Relaxed structures: Fm-3m HfC(100) on Pm-3m ScPt3(100)

13 cells of HfC(100) on 8 of ScPt3(100), with [05-1] along [011]; the film is strained by −4.8% and −4.8% in the plane and +1.4% along its normal. The learned potential PET-MAD placed the film on the substrate, for up to three pairs of terminations. DFT then relaxed up to 6 Å on each side of the interface, with the rest of the substrate held and the rest of the film rigid, and the same atoms of each slab alone.

The interface (65 C, 65 Hf, 72 Pt and 24 Sc atoms), relaxed in r2SCAN+rVV10:
226
Lattice="7.9469 7.9469 0 -7.9469 7.9469 0 0 0 35.84" pbc="T T F"
Sc -3.973 3.972 7.086
Sc 0 3.972 7.086
Sc -7.946 7.946 7.086
Sc -3.973 7.946 7.086
Sc 0 7.946 7.086
Sc 3.974 7.946 7.086
Sc -3.973 11.919 7.086
Sc 0 11.919 7.086
Pt 1.984 1.986 7.162
Pt -1.99 5.959 7.162
Pt 1.984 5.959 7.162
Pt 5.957 5.959 7.162
Pt -1.99 9.933 7.162
Pt 1.984 9.933 7.162
Pt 5.957 9.933 7.162
Pt 1.984 13.906 7.162
Pt 0.001 1.986 9.107
Pt -1.987 3.974 9.107
Pt 1.986 3.974 9.107
Pt -3.973 5.96 9.107
Pt 0.001 5.96 9.107
Pt 3.974 5.96 9.107
Pt -5.961 7.948 9.107
Pt -1.987 7.948 9.107
Pt 1.986 7.948 9.107
Pt 5.96 7.948 9.107
Pt -3.973 9.933 9.107
Pt 0.001 9.933 9.107
Pt 3.974 9.933 9.107
Pt -1.987 11.921 9.107
Pt 1.986 11.921 9.107
Pt 0.001 13.906 9.107
Pt -1.987 1.988 11.104
Pt 1.987 1.988 11.104
Sc -0.002 3.972 11.103
Sc 3.971 3.972 11.103
Pt -5.96 5.961 11.104
Pt -1.987 5.961 11.104
Pt 1.987 5.961 11.104
Pt 5.96 5.961 11.104
Sc -3.975 7.946 11.103
Sc -0.002 7.946 11.103
Sc 3.971 7.945 11.103
Sc 7.945 7.945 11.103
Pt -1.987 9.935 11.104
Pt 1.987 9.935 11.104
Sc -0.002 11.919 11.103
Sc 3.971 11.919 11.103
Pt -0.028 1.983 13.074
Pt -1.989 3.978 13.104
Pt 1.975 3.98 13.054
Pt -3.968 5.97 13.05
Pt -0.031 5.964 13.087
Pt 3.966 5.959 13.101
Pt 1.982 7.918 13.089
Pt 5.962 7.921 13.075
Pt -5.967 7.973 13.075
Pt -1.983 7.979 13.086
Pt -3.971 9.935 13.1
Pt 0.029 9.929 13.088
Pt 3.969 9.924 13.054
Pt -1.979 11.916 13.05
Pt 1.986 11.915 13.098
Pt 0.024 13.913 13.075
Pt 1.909 2.055 15.043
Sc 3.971 3.971 15.014
Pt -5.888 6.029 15.037
Sc -3.98 7.939 15.049
Sc -0.002 7.944 15.047
Sc 3.979 7.957 15.049
Pt 5.894 9.859 15.047
Sc -0.01 11.927 15.046
Sc 3.965 11.921 15.015
Pt -1.922 13.837 15.041
Sc 0.009 3.968 15.052
Pt 1.878 5.9 15.092
Pt -2.048 6.067 15.087
Sc 7.942 7.95 15.13
Pt 2.052 9.836 15.091
Pt -1.892 10 15.085
Pt -2.003 3.985 16.79
Pt 3.962 5.947 16.798
Pt -3.972 9.938 16.803
Pt 1.988 11.919 16.812
Pt 0.097 13.866 17.039
Pt -0.102 2.053 17.082
Pt -0.12 5.982 17.118
Pt 1.965 7.84 17.1
Pt 5.898 7.84 17.071
Pt -5.915 8.041 17.052
Pt -1.963 8.063 17.099
Pt 0.103 9.912 17.08
Pt 2.06 3.897 17.248
Pt -4.046 5.894 17.251
Pt 4.047 10.002 17.256
Pt -2.048 11.991 17.259
Hf 1.282 1.796 19.401
C -0.562 3.026 19.392
C 2.485 3.654 19.395
Hf -2.399 4.274 19.382
C -4.241 5.479 19.398
Hf 3.69 5.494 19.385
C -1.153 6.081 19.383
Hf -6.098 6.683 19.398
C 1.881 6.741 19.393
C 4.937 7.332 19.397
Hf 0.034 7.931 19.358
C -4.864 8.526 19.409
C -1.812 9.116 19.387
Hf 6.165 9.173 19.405
C 1.223 9.774 19.398
Hf -3.618 10.359 19.388
C 4.309 10.38 19.399
Hf 2.466 11.582 19.391
C -2.416 12.204 19.402
C 0.633 12.826 19.414
Hf -1.208 14.059 19.401
Hf 0.657 4.866 19.451
Hf -3.029 7.307 19.452
C -7.911 7.928 19.508
Hf 3.098 8.548 19.451
Hf -0.585 10.992 19.451
Hf 2.483 3.649 21.744
C -2.405 4.26 21.726
C 0.652 4.873 21.74
Hf -4.245 5.48 21.744
C 3.703 5.488 21.727
C -3.019 7.311 21.741
C 0.034 7.928 21.73
C 3.09 8.546 21.741
C -3.633 10.37 21.728
Hf 4.315 10.377 21.744
C -0.583 10.983 21.742
C 2.476 11.597 21.73
Hf -2.413 12.208 21.743
C 1.262 1.817 21.752
Hf -0.574 3.033 21.76
Hf -1.18 6.095 21.76
C -6.076 6.701 21.753
Hf 1.869 6.713 21.762
Hf 4.931 7.319 21.76
Hf -7.911 7.928 21.768
Hf -4.86 8.537 21.761
Hf -1.798 9.143 21.763
C 6.147 9.156 21.752
Hf 1.25 9.761 21.764
Hf 0.645 12.824 21.762
C -1.192 14.04 21.753
Hf 1.258 1.815 24.101
C -0.576 3.038 24.101
C 2.48 3.649 24.101
Hf -2.41 4.261 24.101
Hf 0.646 4.872 24.101
C -4.244 5.483 24.101
Hf 3.703 5.483 24.101
C -1.188 6.095 24.101
Hf -6.078 6.706 24.101
C 1.869 6.706 24.101
Hf -3.021 7.317 24.101
C 4.925 7.317 24.101
C -7.912 7.928 24.101
Hf 0.035 7.928 24.101
C -4.855 8.54 24.101
Hf 3.092 8.54 24.101
C -1.799 9.151 24.101
Hf 6.148 9.151 24.101
C 1.258 9.762 24.101
Hf -3.633 10.374 24.101
C 4.314 10.374 24.101
Hf -0.576 10.985 24.101
Hf 2.48 11.596 24.101
C -2.41 12.207 24.101
C 0.646 12.819 24.101
Hf -1.188 14.041 24.101
Hf -0.576 3.038 26.408
Hf 2.48 3.649 26.408
Hf -4.244 5.483 26.408
Hf -1.188 6.095 26.408
Hf 1.869 6.706 26.408
Hf 4.925 7.317 26.408
Hf -7.912 7.928 26.408
Hf -4.855 8.54 26.408
Hf -1.799 9.151 26.408
Hf 1.258 9.762 26.408
Hf 4.314 10.373 26.408
Hf -2.41 12.207 26.408
Hf 0.646 12.819 26.408
C 1.257 1.814 26.481
C -2.411 4.259 26.481
C 0.646 4.87 26.481
C 3.702 5.482 26.481
C -6.079 6.704 26.481
C -3.022 7.316 26.481
C 0.034 7.927 26.481
C 3.091 8.538 26.481
C 6.147 9.149 26.481
C -3.633 10.372 26.481
C -0.577 10.983 26.481
C 2.48 11.595 26.481
C -1.188 14.04 26.481
Hf 1.258 1.815 28.714
Hf -2.41 4.26 28.714
Hf 0.647 4.871 28.714
Hf 3.703 5.482 28.714
Hf -6.078 6.705 28.714
Hf -3.021 7.316 28.714
Hf 0.035 7.928 28.714
Hf 3.092 8.539 28.714
Hf 6.148 9.15 28.714
Hf -3.632 10.373 28.714
Hf -0.576 10.984 28.714
Hf 2.481 11.595 28.714
Hf -1.187 14.041 28.714
C -0.576 3.037 28.825
C 2.48 3.648 28.825
C -4.244 5.482 28.825
C -1.188 6.093 28.825
C 1.869 6.704 28.825
C 4.925 7.316 28.825
C -7.912 7.927 28.825
C -4.855 8.538 28.825
C -1.799 9.15 28.825
C 1.258 9.761 28.825
C 4.314 10.372 28.825
C -2.41 12.206 28.825
C 0.646 12.817 28.825

The strained slab of Fm-3m HfC(100) alone (65 C and 65 Hf atoms), relaxed in r2SCAN+rVV10:
130
Lattice="7.9469 7.9469 0 -7.9469 7.9469 0 0 0 23.04" pbc="T T F"
C -0.579 3.041 6.764
C 2.478 3.652 6.764
C -4.246 5.486 6.764
C -1.19 6.098 6.764
C 1.867 6.709 6.764
C 4.923 7.32 6.764
C -7.914 7.931 6.764
C -4.858 8.543 6.764
C -1.801 9.154 6.764
C 1.255 9.765 6.764
C 4.312 10.377 6.764
C -2.412 12.21 6.764
C 0.644 12.822 6.764
Hf 1.255 1.818 6.871
Hf -2.412 4.264 6.871
Hf 0.644 4.875 6.871
Hf 3.7 5.486 6.871
Hf -6.08 6.709 6.871
Hf -3.024 7.32 6.871
Hf 0.033 7.931 6.871
Hf 3.089 8.543 6.871
Hf 6.146 9.154 6.871
Hf -3.635 10.377 6.871
Hf -0.579 10.988 6.871
Hf 2.478 11.599 6.871
Hf -1.19 14.045 6.871
C 1.255 1.818 9.135
C -2.412 4.264 9.135
C 0.644 4.875 9.135
C 3.7 5.486 9.135
C -6.08 6.709 9.135
C -3.024 7.32 9.135
C 0.033 7.931 9.135
C 3.089 8.543 9.135
C 6.146 9.154 9.135
C -3.635 10.377 9.135
C -0.579 10.988 9.135
C 2.478 11.599 9.135
C -1.19 14.044 9.135
Hf -0.579 3.041 9.19
Hf 2.478 3.652 9.19
Hf -4.246 5.486 9.19
Hf -1.19 6.098 9.19
Hf 1.867 6.709 9.19
Hf 4.923 7.32 9.19
Hf -7.914 7.931 9.19
Hf -4.858 8.543 9.19
Hf -1.801 9.154 9.19
Hf 1.255 9.765 9.19
Hf 4.312 10.377 9.19
Hf -2.412 12.211 9.19
Hf 0.644 12.822 9.19
Hf 1.255 1.818 11.52
C -0.579 3.041 11.52
C 2.478 3.652 11.52
Hf -2.412 4.264 11.52
Hf 0.644 4.875 11.52
C -4.246 5.486 11.52
Hf 3.7 5.486 11.52
C -1.19 6.098 11.52
Hf -6.08 6.709 11.52
C 1.867 6.709 11.52
Hf -3.024 7.32 11.52
C 4.923 7.32 11.52
C -7.914 7.931 11.52
Hf 0.033 7.931 11.52
C -4.858 8.543 11.52
Hf 3.089 8.543 11.52
C -1.801 9.154 11.52
Hf 6.146 9.154 11.52
C 1.255 9.765 11.52
Hf -3.635 10.377 11.52
C 4.312 10.377 11.52
Hf -0.579 10.988 11.52
Hf 2.478 11.599 11.52
C -2.412 12.21 11.52
C 0.644 12.822 11.52
Hf -1.19 14.044 11.52
Hf -0.579 3.041 13.827
Hf 2.478 3.652 13.827
Hf -4.247 5.486 13.827
Hf -1.19 6.098 13.827
Hf 1.866 6.709 13.827
Hf 4.923 7.32 13.827
Hf -7.914 7.931 13.827
Hf -4.858 8.543 13.827
Hf -1.801 9.154 13.827
Hf 1.255 9.765 13.827
Hf 4.312 10.377 13.827
Hf -2.413 12.21 13.827
Hf 0.644 12.822 13.827
C 1.255 1.817 13.9
C -2.413 4.262 13.9
C 0.643 4.873 13.9
C 3.7 5.485 13.9
C -6.081 6.707 13.9
C -3.025 7.319 13.9
C 0.032 7.93 13.9
C 3.088 8.541 13.9
C 6.145 9.152 13.9
C -3.636 10.375 13.9
C -0.579 10.986 13.9
C 2.477 11.598 13.9
C -1.191 14.043 13.9
Hf 1.256 1.818 16.133
Hf -2.412 4.263 16.133
Hf 0.644 4.874 16.133
Hf 3.701 5.485 16.133
Hf -6.08 6.708 16.133
Hf -3.024 7.319 16.133
Hf 0.033 7.931 16.133
Hf 3.089 8.542 16.133
Hf 6.146 9.153 16.133
Hf -3.635 10.376 16.133
Hf -0.578 10.987 16.133
Hf 2.478 11.598 16.133
Hf -1.19 14.044 16.133
C -0.579 3.04 16.244
C 2.478 3.651 16.244
C -4.246 5.485 16.244
C -1.19 6.096 16.244
C 1.866 6.707 16.244
C 4.923 7.319 16.244
C -7.914 7.93 16.244
C -4.858 8.541 16.244
C -1.801 9.153 16.244
C 1.255 9.764 16.244
C 4.312 10.375 16.244
C -2.413 12.209 16.244
C 0.644 12.82 16.244

The interface (65 C, 65 Hf, 72 Pt and 24 Sc atoms), relaxed in r2SCAN+rVV10:
226
Lattice="7.9469 7.9469 0 -7.9469 7.9469 0 0 0 35.84" pbc="T T F"
Pt 0 1.985 7.076
Pt -1.988 3.972 7.076
Pt 1.986 3.972 7.076
Pt -3.974 5.959 7.076
Pt 0 5.959 7.076
Pt 3.973 5.959 7.076
Pt -5.961 7.945 7.076
Pt -1.988 7.945 7.076
Pt 1.986 7.945 7.076
Pt 5.959 7.945 7.076
Pt -3.974 9.932 7.076
Pt 0 9.932 7.076
Pt 3.973 9.932 7.076
Pt -1.988 11.919 7.076
Pt 1.986 11.919 7.076
Pt 0 13.906 7.076
Sc -3.971 3.973 8.929
Sc 0.002 3.973 8.929
Sc -7.945 7.947 8.929
Sc -3.971 7.947 8.929
Sc 0.002 7.947 8.929
Sc 3.975 7.947 8.929
Sc -3.971 11.92 8.929
Sc 0.002 11.92 8.929
Pt -1.987 1.986 8.991
Pt 1.986 1.986 8.991
Pt -5.96 5.96 8.991
Pt -1.987 5.96 8.991
Pt 1.986 5.96 8.991
Pt 5.96 5.96 8.991
Pt -1.987 9.933 8.991
Pt 1.986 9.933 8.991
Pt 0 1.986 10.955
Pt -1.987 3.973 10.955
Pt 1.986 3.973 10.955
Pt -3.974 5.959 10.955
Pt 0 5.959 10.955
Pt 3.973 5.959 10.955
Pt -5.961 7.946 10.955
Pt -1.987 7.946 10.955
Pt 1.986 7.946 10.955
Pt 5.96 7.946 10.955
Pt -3.974 9.933 10.955
Pt 0 9.933 10.955
Pt 3.973 9.933 10.955
Pt -1.987 11.919 10.955
Pt 1.986 11.919 10.955
Pt 0 13.906 10.955
Pt -1.96 1.995 12.925
Pt 1.96 1.977 12.925
Sc -3.968 3.986 12.911
Sc 0.011 3.967 12.944
Sc 3.962 3.97 12.917
Pt -1.959 5.943 12.928
Pt 1.997 5.941 12.928
Pt 5.95 5.977 12.928
Sc -3.979 7.933 12.911
Sc 0.006 7.935 12.895
Sc 3.984 7.949 12.917
Sc 7.935 7.951 12.944
Pt -2.001 9.919 12.922
Pt 2 9.946 12.923
Sc -0.006 11.93 12.895
Pt 1.959 13.923 12.928
Pt -0.001 9.933 14.82
Pt 1.997 3.936 14.946
Pt -1.972 3.96 14.945
Pt -3.974 5.959 14.886
Pt 3.973 5.959 14.924
Pt -1.984 7.881 14.906
Pt 2.009 7.92 14.873
Pt -5.975 7.958 14.944
Pt 5.95 7.982 14.946
Pt -4.041 9.896 14.891
Pt 4.041 9.97 14.891
Pt -2.009 11.945 14.873
Pt 1.983 11.985 14.905
Pt 0 1.986 14.977
Pt 0.047 5.993 14.963
Pt -0.048 13.873 14.963
Pt -1.978 9.885 16.693
Pt 1.978 9.98 16.691
Sc 0.016 4.173 16.781
Sc -3.934 7.921 16.837
Sc 3.885 8.102 16.843
Sc -3.885 11.765 16.841
Sc 3.932 11.944 16.838
Sc -0.017 15.693 16.781
Pt -5.912 5.944 16.945
Pt -2.035 5.975 16.945
Sc 0.068 8.074 16.898
Sc -0.067 11.791 16.898
Pt 2.143 5.91 16.983
Pt 5.804 6.008 16.984
Pt -1.757 1.927 17.199
Pt 1.757 2.045 17.199
C 3.975 5.959 18.416
C -2.165 4.712 18.874
C -5.776 7.205 18.878
C 0.887 5.315 19.093
C -0.882 14.549 19.09
C -1.525 1.644 19.348
C 1.53 2.326 19.348
C -2.789 7.812 19.337
C 0.288 8.354 19.299
C 3.401 8.965 19.302
Hf -1.533 9.627 19.32
Hf 1.538 10.237 19.318
C -3.396 10.898 19.3
C -0.283 11.509 19.299
C 2.794 12.051 19.337
Hf 2.715 4.151 19.416
Hf -3.971 5.958 19.36
Hf -0.935 6.545 19.41
Hf 2.125 7.205 19.384
Hf 5.236 7.765 19.416
Hf -2.12 12.658 19.383
Hf 0.941 13.319 19.41
Hf 0.346 0.482 19.51
Hf -0.34 3.487 19.511
Hf -4.574 9.06 19.473
Hf 4.579 10.803 19.473
C 0.321 0.452 21.686
C -0.316 3.518 21.686
C 2.751 4.148 21.664
C -3.971 5.958 21.667
C -0.923 6.556 21.67
C 2.145 7.166 21.658
Hf -2.751 7.793 21.72
C 5.201 7.769 21.664
Hf 0.301 8.41 21.715
C -4.586 9.019 21.689
Hf 3.354 8.999 21.733
C -1.524 9.634 21.669
C 1.529 10.23 21.669
C 4.591 10.844 21.689
Hf -3.349 10.864 21.733
Hf -0.296 11.454 21.715
Hf 2.756 12.071 21.72
C -2.14 12.698 21.658
C 0.928 13.307 21.67
Hf -1.535 1.674 21.757
Hf 1.54 2.296 21.757
Hf -2.147 4.743 21.82
Hf 0.919 5.355 21.772
Hf 3.976 5.958 21.848
Hf -5.795 7.174 21.819
Hf -0.914 14.508 21.772
Hf 0.308 0.457 24.073
C -1.526 1.679 24.073
C 1.531 2.291 24.073
Hf -0.303 3.513 24.073
Hf 2.753 4.125 24.073
C -2.137 4.736 24.073
C 0.919 5.347 24.073
Hf -3.971 5.958 24.073
C 3.976 5.958 24.073
Hf -0.914 6.57 24.073
C -5.805 7.181 24.073
Hf 2.142 7.181 24.073
C -2.748 7.792 24.073
Hf 5.199 7.792 24.073
C 0.308 8.404 24.073
Hf -4.582 9.015 24.073
C 3.365 9.015 24.073
Hf -1.526 9.626 24.073
Hf 1.531 10.238 24.073
C -3.36 10.849 24.073
Hf 4.587 10.849 24.073
C -0.303 11.46 24.073
C 2.753 12.071 24.073
Hf -2.137 12.683 24.073
Hf 0.919 13.294 24.073
C -0.914 14.517 24.073
Hf -1.526 1.679 26.38
Hf 1.531 2.291 26.38
Hf -2.137 4.736 26.38
Hf 0.919 5.347 26.38
Hf 3.976 5.958 26.38
Hf -5.805 7.181 26.38
Hf -2.749 7.792 26.38
Hf 0.308 8.403 26.38
Hf 3.364 9.015 26.38
Hf -3.36 10.849 26.38
Hf -0.303 11.46 26.38
Hf 2.753 12.071 26.38
Hf -0.915 14.517 26.38
C 0.307 0.455 26.453
C -0.304 3.512 26.453
C 2.753 4.123 26.453
C -3.972 5.957 26.453
C -0.915 6.568 26.453
C 2.141 7.179 26.453
C 5.198 7.791 26.453
C -4.583 9.013 26.453
C -1.526 9.625 26.453
C 1.53 10.236 26.453
C 4.587 10.847 26.453
C -2.138 12.681 26.453
C 0.919 13.292 26.453
Hf 0.308 0.456 28.686
Hf -0.303 3.512 28.686
Hf 2.754 4.124 28.686
Hf -3.971 5.958 28.686
Hf -0.914 6.569 28.686
Hf 2.142 7.18 28.686
Hf 5.199 7.792 28.686
Hf -4.582 9.014 28.686
Hf -1.526 9.625 28.686
Hf 1.531 10.237 28.686
Hf 4.587 10.848 28.686
Hf -2.137 12.682 28.686
Hf 0.92 13.293 28.686
C -1.526 1.678 28.797
C 1.531 2.289 28.797
C -2.137 4.734 28.797
C 0.919 5.346 28.797
C 3.976 5.957 28.797
C -5.805 7.18 28.797
C -2.748 7.791 28.797
C 0.308 8.402 28.797
C 3.365 9.014 28.797
C -3.36 10.847 28.797
C -0.303 11.459 28.797
C 2.753 12.07 28.797
C -0.915 14.515 28.797
